Relaxed crystal structures

Na2HgSn (F-43m), relaxed in r2SCAN:
{"group": "F-43m", "cell": {"a": 7.228}, "sites": [["Sn", "4a", 0, 0, 0], ["Hg", "4c", 0.25, 0.25, 0.25], ["Na", "4b", 0.5, 0.5, 0.5], ["Na", "4d", 0.75, 0.75, 0.75]]}

Cs2HgSn2 (P-42m), relaxed in r2SCAN:
{"group": "P-42m", "cell": {"a": 9.316, "c": 6.966}, "sites": [["Cs", "4n", 0.2449, 0.2449, 0.6622], ["Hg", "2e", 0.5, 0, 0], ["Sn", "4n", 0.1129, 0.1129, 0.1478]]}

Cs2HgSn (Cmme), relaxed in r2SCAN:
{"group": "Cmme", "cell": {"a": 12.565, "b": 7.526, "c": 8.164}, "sites": [["Cs", "8n", 0.1643, 0.25, 0.7151], ["Hg", "4c", 0, 0, 0], ["Sn", "4g", 0, 0.25, 0.2533]]}

Cs2HgSn (P63/mmc), relaxed in r2SCAN:
{"group": "P6_3/mmc", "cell": {"a": 5.329, "c": 14.757}, "sites": [["Cs", "4f", "1/3", "2/3", 0.5954], ["Hg", "2b", 0, 0, 0.25], ["Sn", "2c", "1/3", "2/3", 0.25]]}
